Relaxed structures: I4/mcm W5Si3(110) on F-43m CuI(110)

3 cells of W5Si3(110) on 4 of CuI(110), with [1-11] along [1-1-2]; the film is strained by +1.9% and −0.8% in the plane and −0.3% along its normal. The learned potential PET-MAD placed the film on the substrate, for up to three pairs of terminations. DFT then relaxed up to 6 Å on each side of the interface, with the rest of the substrate held and the rest of the film rigid, and the same atoms of each slab alone.

The interface (36 Cu, 36 I, 36 Si and 60 W atoms), relaxed in r2SCAN+rVV10:
168
Lattice="4.2321 5.9851 0 -12.6964 5.9851 0 0 0 44.8" pbc="T T F"
I -2.132 1.431 6.538
I -10.597 7.417 6.538
I -6.365 7.417 6.538
I -2.132 7.417 6.538
Cu -0.018 0.667 7.73
Cu -8.482 6.653 7.73
Cu -4.25 6.653 7.73
Cu -0.018 6.653 7.73
Cu -2.094 2.717 8.721
Cu -10.559 8.703 8.721
Cu -6.327 8.703 8.721
Cu -2.095 8.703 8.721
I -8.451 4.346 8.853
I -4.219 4.346 8.853
I 0.013 4.346 8.853
I -8.451 10.332 8.853
Cu -8.458 5.941 10.854
Cu -4.226 5.941 10.854
Cu 0.006 5.941 10.854
Cu -8.458 11.926 10.854
I -2.112 1.448 10.976
I -10.576 7.434 10.976
I -6.344 7.434 10.976
I -2.112 7.434 10.976
Cu -6.348 2.993 13.05
Cu -2.116 2.993 13.05
Cu 2.116 2.993 13.05
I -8.464 4.489 13.05
I -4.232 4.489 13.05
I 0 4.489 13.05
Cu -6.348 8.978 13.05
I -8.464 10.474 13.05
Cu 0 0 15.166
I -2.116 1.496 15.166
Cu -8.464 5.985 15.166
Cu -4.232 5.985 15.166
Cu 0 5.985 15.166
I -10.58 7.481 15.166
I -6.348 7.481 15.166
I -2.116 7.481 15.166
Cu -6.348 2.993 17.282
Cu -2.116 2.993 17.282
Cu 2.116 2.993 17.282
I -8.464 4.489 17.282
I -4.232 4.489 17.282
I 0 4.489 17.282
Cu -6.348 8.978 17.282
I -8.464 10.474 17.282
I -10.642 7.448 19.344
I -2.12 7.437 19.29
I -2.162 1.472 19.405
Cu -8.46 6.072 19.363
I -6.27 7.436 19.364
Cu -4.097 5.786 19.523
Cu -0.118 5.832 19.468
Cu 4.179 5.941 19.461
Cu -2.029 3.887 20.361
Cu -6.356 3.173 21.158
Cu -6.375 9.128 21.326
Cu 1.98 2.91 21.51
I -8.451 4.556 21.487
I -8.623 10.38 21.612
I -4.195 4.407 21.659
I 0.05 4.602 21.673
I -10.64 6.882 23.133
I -2.451 7.558 23.165
I -6.428 7.593 23.403
I -1.178 2.173 24.226
Cu -8.937 4.382 24.248
Cu -8.758 10.362 24.302
Cu -4.174 6.303 24.605
Cu -2.675 4.342 24.707
Si 2.368 3.375 25.707
Si -7.417 5.358 25.723
W -9.95 6.63 25.794
Si -0.447 7.333 25.755
W -7.821 8.119 25.833
W -2.94 8.592 25.786
W -5.051 4.14 25.931
W -0.049 4.601 25.886
W 2.012 6.101 25.881
W -2.464 5.997 26.706
W 0.43 1.998 26.76
W -2.729 2.709 26.766
W -5.52 6.781 26.785
W -5.217 10.024 26.778
W -8.325 10.707 26.795
Si -1.347 0.71 28.107
Si -0.976 4.035 28.094
W -6.781 4.394 28.135
W 1.661 4.355 28.14
Si -4.141 4.708 28.129
Si -10.807 6.018 28.078
W -8.178 6.383 28.118
W 0.249 6.362 28.145
Si -3.738 8.053 28.091
W -9.631 8.364 28.123
W -1.141 8.361 28.137
Si -6.981 8.734 28.094
W 0.389 1.974 29.418
W -2.687 2.766 29.434
W -2.421 5.98 29.428
W -5.499 6.781 29.416
W -5.243 9.978 29.464
W -8.343 10.746 29.451
Si 2.372 3.364 30.411
Si -7.493 5.38 30.404
Si -0.452 7.378 30.411
W -4.962 4.182 30.476
W -0.171 4.558 30.478
W 2.095 6.172 30.489
W -10.047 6.555 30.474
W -7.777 8.168 30.466
W -2.996 8.555 30.494
Si 0.257 0.382 31.49
Si -1.153 2.377 31.49
Si -2.564 4.372 31.49
Si -3.975 6.367 31.49
Si -5.385 8.362 31.49
Si -6.796 10.357 31.49
W -3.544 2.182 32.489
W 1.236 2.57 32.492
W -8.639 4.565 32.492
W -6.366 6.172 32.489
W -1.585 6.56 32.492
W -9.187 10.162 32.489
Si -6.09 3.376 32.596
Si 0.963 5.371 32.596
Si -8.912 7.366 32.596
W -1.283 0.787 33.521
W -1.022 3.965 33.521
W -4.105 4.777 33.521
W -10.897 5.96 33.521
W -3.843 7.955 33.521
W -6.926 8.767 33.521
W -6.797 4.373 34.828
W 1.67 4.371 34.828
W -8.205 6.366 34.828
W 0.257 6.369 34.828
W -9.618 8.364 34.828
W -1.152 8.361 34.828
Si 0.466 2.018 34.879
Si -2.767 2.729 34.878
Si -2.356 6.009 34.879
Si -5.589 6.719 34.878
Si -5.177 9.999 34.879
Si -8.41 10.709 34.878
W -1.33 0.752 36.258
W -0.971 3.999 36.257
W -4.152 4.742 36.258
W -10.846 5.994 36.257
W -3.793 7.989 36.257
W -6.973 8.733 36.258
W -3.55 2.173 37.2
W 1.255 2.579 37.199
Si -6.088 3.377 37.206
W -8.62 4.574 37.199
Si 0.965 5.372 37.206
W -6.372 6.163 37.2
W -1.567 6.569 37.199
Si -8.91 7.367 37.206
W -9.193 10.154 37.2
Si 0.259 0.382 38.294
Si -1.148 2.378 38.297
Si -2.562 4.372 38.294
Si -3.97 6.368 38.297
Si -5.383 8.362 38.294
Si -6.791 10.358 38.297

The strained slab of I4/mcm W5Si3(110) alone (36 Si and 60 W atoms), relaxed in r2SCAN+rVV10:
96
Lattice="4.2321 5.9851 0 -12.6964 5.9851 0 0 0 25.92" pbc="T T F"
Si 2.37 3.369 6.609
Si -7.505 5.364 6.609
Si -0.451 7.359 6.609
W -5.047 4.118 6.89
W -0.089 4.614 6.89
W 2.007 6.113 6.89
W -9.964 6.61 6.89
W -7.868 8.108 6.89
W -2.91 8.605 6.89
W 0.382 2.006 7.714
W -2.695 2.737 7.714
W -2.439 5.996 7.714
W -5.516 6.727 7.714
W -5.261 9.986 7.714
W -8.338 10.718 7.714
Si -1.346 0.73 9.087
Si -0.966 4.013 9.087
W -6.811 4.365 9.089
W 1.676 4.369 9.088
Si -4.168 4.72 9.087
Si -10.841 6.008 9.087
W -8.199 6.364 9.088
W 0.243 6.36 9.089
Si -3.787 8.004 9.087
W -9.632 8.355 9.089
W -1.146 8.359 9.088
Si -6.989 8.71 9.087
W 0.386 1.98 10.399
W -2.699 2.764 10.398
W -2.436 5.97 10.399
W -5.52 6.754 10.398
W -5.257 9.96 10.399
W -8.342 10.744 10.398
Si 2.369 3.369 11.369
W -4.955 4.174 11.444
W -0.181 4.56 11.445
Si -7.505 5.364 11.369
W 2.099 6.169 11.444
W -10.055 6.555 11.445
Si -0.452 7.359 11.369
W -7.776 8.164 11.444
W -3.002 8.55 11.445
Si 0.254 0.376 12.453
Si -1.157 2.372 12.454
Si -2.568 4.367 12.453
Si -3.978 6.362 12.454
Si -5.389 8.357 12.453
Si -6.8 10.352 12.454
W -3.548 2.177 13.453
W 1.232 2.565 13.455
W -8.642 4.56 13.455
W -6.369 6.167 13.453
W -1.589 6.555 13.455
W -9.191 10.157 13.453
Si -6.094 3.37 13.559
Si 0.96 5.365 13.559
Si -8.915 7.361 13.559
W -1.287 0.781 14.485
W -1.025 3.959 14.484
W -4.108 4.772 14.485
W -10.9 5.954 14.484
W -3.847 7.949 14.484
W -6.93 8.762 14.485
Si 0.462 2.013 15.843
Si -2.771 2.724 15.842
W -6.8 4.368 15.791
W 1.666 4.366 15.792
Si -2.359 6.003 15.843
W -8.209 6.361 15.792
W 0.253 6.363 15.791
Si -5.592 6.714 15.842
W -9.622 8.358 15.791
W -1.155 8.356 15.792
Si -5.181 9.993 15.843
Si -8.414 10.704 15.842
W -1.334 0.747 17.221
W -0.975 3.994 17.221
W -4.155 4.737 17.221
W -10.85 5.989 17.221
W -3.796 7.984 17.221
W -6.977 8.727 17.221
W -3.554 2.168 18.163
W 1.251 2.574 18.163
Si -6.092 3.371 18.169
W -8.624 4.569 18.163
Si 0.962 5.366 18.169
W -6.376 6.158 18.163
W -1.57 6.564 18.163
Si -8.913 7.362 18.169
W -9.197 10.148 18.163
Si 0.256 0.377 19.257
Si -1.152 2.373 19.261
Si -2.566 4.367 19.257
Si -3.973 6.363 19.261
Si -5.387 8.357 19.257
Si -6.795 10.353 19.261

The interface (36 Cu, 36 I, 36 Si and 60 W atoms), relaxed in r2SCAN+rVV10:
168
Lattice="4.2321 5.9851 0 -12.6964 5.9851 0 0 0 46.08" pbc="T T F"
I -2.132 1.431 6.93
I -10.597 7.417 6.93
I -6.365 7.417 6.93
I -2.132 7.417 6.93
Cu -0.018 0.667 8.121
Cu -8.482 6.653 8.121
Cu -4.25 6.653 8.121
Cu -0.018 6.653 8.121
Cu -2.094 2.717 9.113
Cu -10.559 8.703 9.113
Cu -6.327 8.703 9.113
Cu -2.095 8.703 9.113
I -8.451 4.346 9.245
I -4.219 4.346 9.245
I 0.013 4.346 9.245
I -8.451 10.332 9.245
Cu -8.458 5.941 11.246
Cu -4.226 5.941 11.246
Cu 0.006 5.941 11.246
Cu -8.458 11.926 11.246
I -2.112 1.448 11.368
I -10.576 7.434 11.368
I -6.344 7.434 11.368
I -2.112 7.434 11.368
Cu -6.348 2.993 13.442
Cu -2.116 2.993 13.442
Cu 2.116 2.993 13.442
I -8.464 4.489 13.442
I -4.232 4.489 13.442
I 0 4.489 13.442
Cu -6.348 8.978 13.442
I -8.464 10.474 13.442
Cu 0 0 15.558
I -2.116 1.496 15.558
Cu -8.464 5.985 15.558
Cu -4.232 5.985 15.558
Cu 0 5.985 15.558
I -10.58 7.481 15.558
I -6.348 7.481 15.558
I -2.116 7.481 15.558
Cu -6.348 2.993 17.674
Cu -2.116 2.993 17.674
Cu 2.116 2.993 17.674
I -8.464 4.489 17.674
I -4.232 4.489 17.674
I 0 4.489 17.674
Cu -6.348 8.978 17.674
I -8.464 10.474 17.674
I -2.141 1.407 19.737
I -2.108 7.418 19.674
I -6.346 7.462 19.699
Cu -12.651 5.964 19.837
Cu -8.489 5.998 19.797
Cu -4.232 5.971 19.799
Cu -0.024 5.855 19.902
I -10.564 7.546 19.871
Cu -6.363 9.185 21.598
Cu -6.452 3.07 21.682
Cu -2.151 2.983 21.757
I -4.299 4.404 21.849
Cu 2.201 3.237 21.876
I -0.069 4.411 22.024
I -8.496 4.606 22.039
I -8.385 10.663 22.1
I -2.527 7.319 23.488
I -6.385 7.395 23.482
I -2.403 1.253 23.766
I -10.059 7.814 24.226
Cu -5.173 5.2 24.28
Cu -7.607 4.447 24.729
Cu -0.554 6.584 24.856
Cu -7.842 10.7 25.58
Si -0.763 0.722 25.832
Si -3.541 4.711 25.798
Si -6.372 8.736 25.77
Si -8.477 5.713 26.706
W -11.089 6.988 26.722
Si -1.525 7.783 26.742
Si 1.193 3.84 26.76
W -5.938 4.562 26.757
W -1.273 4.978 26.847
W -8.843 8.511 26.753
W 1.035 6.541 26.853
W -4.005 8.975 26.854
W -0.734 2.385 27.708
W -3.667 3.098 27.726
W 3.279 5.005 27.708
W -3.566 6.422 27.737
W -6.512 7.101 27.687
W -6.285 10.492 27.716
Si -1.973 4.388 29.133
W -7.858 4.749 29.1
W 0.636 4.748 29.148
Si -5.259 5.09 29.114
Si -11.878 6.392 29.075
W -0.809 6.741 29.096
W -9.223 6.76 29.082
Si 1.83 7.078 29.135
Si -4.819 8.402 29.126
W -10.693 8.721 29.072
W -2.181 8.744 29.134
Si -8.05 9.102 29.081
W -0.653 2.355 30.439
W -3.742 3.143 30.427
W 3.326 5.137 30.439
W -3.48 6.359 30.427
W -6.562 7.144 30.426
W -6.308 10.351 30.426
Si 1.347 3.718 31.381
Si -8.557 5.769 31.372
Si -1.488 7.737 31.39
W -6.002 4.562 31.482
W -1.219 4.952 31.48
W 1.052 6.558 31.482
W -11.094 6.947 31.48
W -8.823 8.553 31.482
W -4.04 8.942 31.48
Si -0.79 0.767 32.48
Si -2.2 2.762 32.48
Si -3.611 4.757 32.48
Si -5.022 6.752 32.48
Si -6.432 8.747 32.48
Si -7.843 10.742 32.48
W -4.591 2.567 33.479
W 0.189 2.955 33.481
W 2.462 4.562 33.479
W -9.686 4.95 33.481
W -7.413 6.557 33.479
W -2.632 6.945 33.481
Si -7.137 3.761 33.585
Si -0.084 5.756 33.585
Si -9.959 7.751 33.585
W -2.33 1.171 34.514
W -2.068 4.351 34.512
W -5.152 5.161 34.514
W -11.943 6.346 34.512
W -4.889 8.341 34.512
W -7.973 9.151 34.514
Si -3.803 3.101 35.85
W -7.832 4.759 35.827
W 0.611 4.754 35.825
Si 3.251 5.096 35.85
W -9.264 6.749 35.825
W -0.778 6.755 35.827
Si -6.624 7.091 35.85
W -10.653 8.749 35.827
W -2.21 8.744 35.825
Si -0.592 2.418 35.852
Si -3.414 6.408 35.852
Si -6.235 10.399 35.852
W -2.09 4.442 37.245
W -5.127 5.068 37.244
W -11.965 6.437 37.245
W 1.926 7.063 37.244
W -4.911 8.432 37.245
W -7.949 9.058 37.244
W -4.561 2.534 38.135
W 0.172 2.986 38.135
W 2.492 4.529 38.135
W -9.703 4.981 38.135
W -7.383 6.524 38.135
W -2.65 6.976 38.135
Si -7.134 3.757 38.239
Si -0.081 5.752 38.239
Si -9.956 7.747 38.239
Si -2.197 2.76 39.171
Si -5.019 6.75 39.171
Si -7.84 10.74 39.171

The strained slab of I4/mcm W5Si3(110) alone (36 Si and 60 W atoms), relaxed in r2SCAN+rVV10:
96
Lattice="4.2321 5.9851 0 -12.6964 5.9851 0 0 0 26.88" pbc="T T F"
Si -0.787 0.79 6.785
Si -3.609 4.78 6.785
Si -6.43 8.771 6.785
Si 1.328 3.783 7.621
Si -8.547 5.778 7.622
Si -1.493 7.773 7.621
W -5.973 4.552 7.821
W -1.244 5.008 7.821
W 1.081 6.547 7.821
W -11.119 7.004 7.821
W -8.794 8.543 7.821
W -4.065 8.998 7.821
W -0.746 2.481 8.682
W -3.65 3.09 8.682
W 3.403 5.085 8.682
W -3.567 6.471 8.682
W -6.472 7.08 8.682
W -6.388 10.461 8.682
W -7.873 4.773 10.048
W 0.656 4.788 10.049
W -9.219 6.783 10.049
W -0.82 6.768 10.048
W -10.695 8.763 10.048
W -2.165 8.778 10.049
Si -1.99 4.446 10.088
Si -5.228 5.115 10.089
Si -11.865 6.441 10.088
Si 1.826 7.11 10.089
Si -4.812 8.437 10.088
Si -8.049 9.105 10.089
W -0.658 2.396 11.393
W -3.738 3.175 11.393
W 3.315 5.17 11.393
W -3.48 6.386 11.393
W -6.56 7.165 11.393
W -6.301 10.377 11.393
Si 1.328 3.783 12.337
Si -8.547 5.778 12.337
Si -1.493 7.773 12.337
W -6 4.586 12.44
W -1.217 4.976 12.438
W 1.053 6.581 12.44
W -11.092 6.971 12.438
W -8.822 8.576 12.44
W -4.038 8.966 12.438
Si -0.788 0.79 13.437
Si -2.199 2.785 13.438
Si -3.609 4.78 13.437
Si -5.02 6.776 13.438
Si -6.431 8.77 13.437
Si -7.842 10.766 13.438
W -4.59 2.591 14.437
W 0.191 2.979 14.439
W 2.464 4.586 14.437
W -9.684 4.974 14.439
W -7.411 6.581 14.437
W -2.631 6.969 14.439
Si -7.136 3.784 14.543
Si -0.082 5.779 14.543
Si -9.957 7.774 14.543
W -2.328 1.194 15.471
W -2.066 4.375 15.469
W -5.15 5.184 15.471
W -11.941 6.37 15.469
W -4.888 8.365 15.469
W -7.971 9.175 15.471
Si -0.591 2.442 16.809
Si -3.801 3.125 16.807
W -7.83 4.783 16.784
W 0.613 4.777 16.782
Si 3.253 5.12 16.807
Si -3.412 6.432 16.809
W -9.262 6.772 16.782
W -0.777 6.778 16.784
Si -6.622 7.115 16.807
W -10.652 8.773 16.784
W -2.209 8.767 16.782
Si -6.234 10.422 16.809
W -2.304 1.102 18.202
W -2.088 4.465 18.203
W -5.126 5.092 18.202
W -11.963 6.46 18.203
W -4.91 8.456 18.203
W -7.947 9.082 18.202
W -4.56 2.557 19.092
W 0.173 3.01 19.092
W 2.494 4.552 19.092
W -9.702 5.005 19.092
W -7.381 6.548 19.092
W -2.648 7 19.092
Si -7.133 3.781 19.197
Si -0.079 5.776 19.197
Si -9.954 7.771 19.197
Si -2.196 2.783 20.128
Si -5.017 6.773 20.128
Si -7.838 10.763 20.128

The interface (36 Cu, 36 I, 36 Si and 60 W atoms), relaxed in r2SCAN+rVV10:
168
Lattice="4.2321 5.9851 0 -12.6964 5.9851 0 0 0 46.08" pbc="T T F"
I -2.132 1.431 7.105
I -10.597 7.417 7.105
I -6.365 7.417 7.105
I -2.132 7.417 7.105
Cu -0.018 0.667 8.296
Cu -8.482 6.653 8.296
Cu -4.25 6.653 8.296
Cu -0.018 6.653 8.296
Cu -2.094 2.717 9.287
Cu -10.559 8.703 9.287
Cu -6.327 8.703 9.287
Cu -2.095 8.703 9.287
I -8.451 4.346 9.42
I -4.219 4.346 9.42
I 0.013 4.346 9.42
I -8.451 10.332 9.42
Cu -8.458 5.941 11.421
Cu -4.226 5.941 11.421
Cu 0.006 5.941 11.421
Cu -8.458 11.926 11.421
I -2.112 1.448 11.543
I -10.576 7.434 11.543
I -6.344 7.434 11.543
I -2.112 7.434 11.543
Cu -6.348 2.993 13.617
Cu -2.116 2.993 13.617
Cu 2.116 2.993 13.617
I -8.464 4.489 13.617
I -4.232 4.489 13.617
I 0 4.489 13.617
Cu -6.348 8.978 13.617
I -8.464 10.474 13.617
Cu 0 0 15.733
I -2.116 1.496 15.733
Cu -8.464 5.985 15.733
Cu -4.232 5.985 15.733
Cu 0 5.985 15.733
I -10.58 7.481 15.733
I -6.348 7.481 15.733
I -2.116 7.481 15.733
Cu -6.348 2.993 17.849
Cu -2.116 2.993 17.849
Cu 2.116 2.993 17.849
I -8.464 4.489 17.849
I -4.232 4.489 17.849
I 0 4.489 17.849
Cu -6.348 8.978 17.849
I -8.464 10.474 17.849
I -2.136 1.452 19.898
I -10.548 7.438 19.913
I -2.183 7.444 19.928
I -6.272 7.472 19.915
Cu -8.394 5.972 20.003
Cu -0.05 5.999 19.972
Cu -8.468 11.96 19.972
Cu -4.234 5.827 20.085
Cu -6.249 9.289 21.718
Cu 2.171 3.101 21.881
Cu -2.187 2.924 22.02
I -0.067 4.415 22.041
Cu -2.202 8.882 22.096
I -8.446 10.539 22.103
I -4.309 4.359 22.188
I -8.322 4.677 22.258
I -2.282 7.029 23.899
I -10.863 7.557 23.944
I -2.165 1.234 23.965
I -6.234 7.929 23.955
Cu 0.068 5.394 24.501
Cu -7.291 5.786 24.741
Cu -0.142 0.261 25.427
Cu -4.54 6.576 25.418
Si -7.312 4.231 26.401
Si 1.16 4.366 26.395
Si -10.109 8.316 26.426
Si -8.787 6.256 26.475
Si -1.63 8.325 26.533
Si -0.225 6.368 26.554
Si -3.745 5.298 27.341
Si -0.981 1.375 27.414
Si -6.594 9.31 27.444
W -9.124 10.502 27.427
W -3.448 2.562 27.517
W -1.274 4.13 27.529
W -11.186 6.072 27.49
W -6.281 6.491 27.451
W -4.087 8.111 27.533
W 1.006 2.68 28.415
W -8.529 7.939 28.442
W -5.716 4 28.486
W -8.842 4.676 28.453
W 1.344 5.947 28.464
W -1.849 6.672 28.489
W -0.261 0.334 29.803
W -1.624 2.338 29.838
W -3.077 4.326 29.828
Si -0.44 4.664 29.825
Si -7.09 5.993 29.811
W -4.467 6.307 29.802
Si -10.326 6.674 29.814
Si -0.005 7.958 29.824
W -5.888 8.317 29.826
Si -3.277 8.667 29.836
Si -9.879 9.954 29.793
W -7.262 10.321 29.816
W 1.069 2.728 31.145
W -5.766 3.928 31.163
W -8.814 4.727 31.171
W 1.29 5.906 31.163
W -1.766 6.724 31.168
W -8.592 7.911 31.152
Si -0.946 1.329 32.096
Si -3.768 5.319 32.096
Si -6.589 9.309 32.096
W -3.49 2.522 32.199
W -1.22 4.128 32.2
W -11.095 6.122 32.2
W -6.312 6.512 32.199
W -4.041 8.118 32.2
W -9.133 10.502 32.199
Si -7.293 4.322 33.198
Si 1.171 4.322 33.198
Si -8.704 6.317 33.198
Si -0.24 6.317 33.198
Si -10.115 8.312 33.198
Si -1.65 8.312 33.198
W 0.192 2.134 34.195
W -4.903 4.515 34.197
W -2.629 6.124 34.195
W 2.15 6.51 34.197
W -7.725 8.505 34.197
W -5.451 10.114 34.195
Si -2.355 3.327 34.278
Si -5.177 7.317 34.278
Si -7.998 11.307 34.278
W 2.728 3.924 35.236
W -0.381 4.718 35.24
W -7.146 5.919 35.236
W -10.256 6.714 35.24
W -0.093 7.914 35.236
W -3.203 8.709 35.24
W -0.235 0.327 36.548
W -1.655 2.332 36.545
W -3.057 4.317 36.548
W -4.477 6.322 36.545
W -5.878 8.307 36.548
W -7.298 10.312 36.545
Si 0.995 2.701 36.555
Si -5.699 3.945 36.557
Si -8.88 4.696 36.555
Si 1.354 5.94 36.557
Si -1.827 6.691 36.555
Si -8.52 7.935 36.557
W 2.8 3.976 37.917
W -0.452 4.666 37.917
W -7.075 5.971 37.917
W -10.327 6.661 37.917
W -0.021 7.966 37.917
W -3.273 8.656 37.917
W 0.09 2.055 38.748
W -2.731 6.045 38.748
W -5.553 10.035 38.748
W -4.798 4.587 38.752
W 2.255 6.582 38.752
W -7.62 8.577 38.752
Si -2.354 3.324 38.995
Si -5.175 7.314 38.995
Si -7.996 11.304 38.995

The strained slab of I4/mcm W5Si3(110) alone (36 Si and 60 W atoms), relaxed in r2SCAN+rVV10:
96
Lattice="4.2321 5.9851 0 -12.6964 5.9851 0 0 0 25.92" pbc="T T F"
Si -7.287 4.33 6.692
Si 1.177 4.331 6.728
Si -8.698 6.325 6.728
Si -0.233 6.325 6.692
Si -10.108 8.321 6.692
Si -1.644 8.32 6.728
Si -0.939 1.338 7.665
Si -3.761 5.328 7.665
Si -6.582 9.318 7.665
W -3.45 2.531 7.779
W -1.249 4.136 7.778
W -11.124 6.131 7.778
W -6.272 6.521 7.779
W -4.071 8.126 7.778
W -9.093 10.511 7.779
W 1.019 2.688 8.728
W -5.719 3.977 8.729
W -8.856 4.683 8.728
W 1.335 5.972 8.729
W -1.803 6.678 8.728
W -8.54 7.967 8.729
W -0.255 0.337 10.09
W -1.623 2.338 10.089
Si 2.808 3.981 10.083
W -3.077 4.327 10.09
Si -0.454 4.679 10.084
Si -7.067 5.976 10.083
W -4.445 6.328 10.09
Si -10.329 6.674 10.084
Si -0.014 7.971 10.083
W -5.898 8.317 10.09
Si -3.276 8.669 10.084
W -7.266 10.318 10.09
W 1.065 2.736 11.42
W -5.766 3.929 11.42
W -8.81 4.731 11.42
W 1.288 5.924 11.42
W -1.756 6.726 11.42
W -8.587 7.919 11.42
Si -0.941 1.337 12.362
Si -3.762 5.328 12.362
Si -6.583 9.318 12.362
W -3.485 2.53 12.465
W -1.214 4.136 12.467
W -11.089 6.131 12.467
W -6.306 6.521 12.465
W -4.036 8.126 12.467
W -9.128 10.511 12.465
Si -7.288 4.33 13.464
Si 1.176 4.33 13.464
Si -8.699 6.325 13.464
Si -0.234 6.325 13.464
Si -10.109 8.32 13.464
Si -1.645 8.32 13.464
W 0.198 2.142 14.461
Si -2.35 3.335 14.544
W -4.898 4.524 14.463
W -2.624 6.132 14.461
W 2.156 6.519 14.463
Si -5.171 7.325 14.544
W -7.719 8.514 14.463
W -5.445 10.122 14.461
Si -7.993 11.316 14.544
W 2.734 3.932 15.502
W -0.376 4.727 15.507
W -7.141 5.927 15.502
W -10.251 6.722 15.507
W -0.087 7.923 15.502
W -3.197 8.717 15.507
W -0.23 0.335 16.815
W -1.65 2.34 16.811
Si 1 2.709 16.822
Si -5.694 3.953 16.823
W -3.051 4.325 16.815
Si -8.875 4.705 16.822
Si 1.36 5.948 16.823
W -4.471 6.33 16.811
Si -1.821 6.7 16.822
Si -8.515 7.943 16.823
W -5.873 8.315 16.815
W -7.293 10.32 16.811
W 2.805 3.984 18.183
W -0.446 4.674 18.184
W -7.069 5.979 18.183
W -10.321 6.669 18.184
W -0.016 7.974 18.183
W -3.268 8.664 18.184
W 0.095 2.063 19.015
W -4.793 4.595 19.019
W -2.726 6.053 19.015
W 2.26 6.59 19.019
W -7.614 8.585 19.019
W -5.547 10.043 19.015
Si -2.348 3.332 19.261
Si -5.17 7.322 19.261
Si -7.991 11.312 19.261
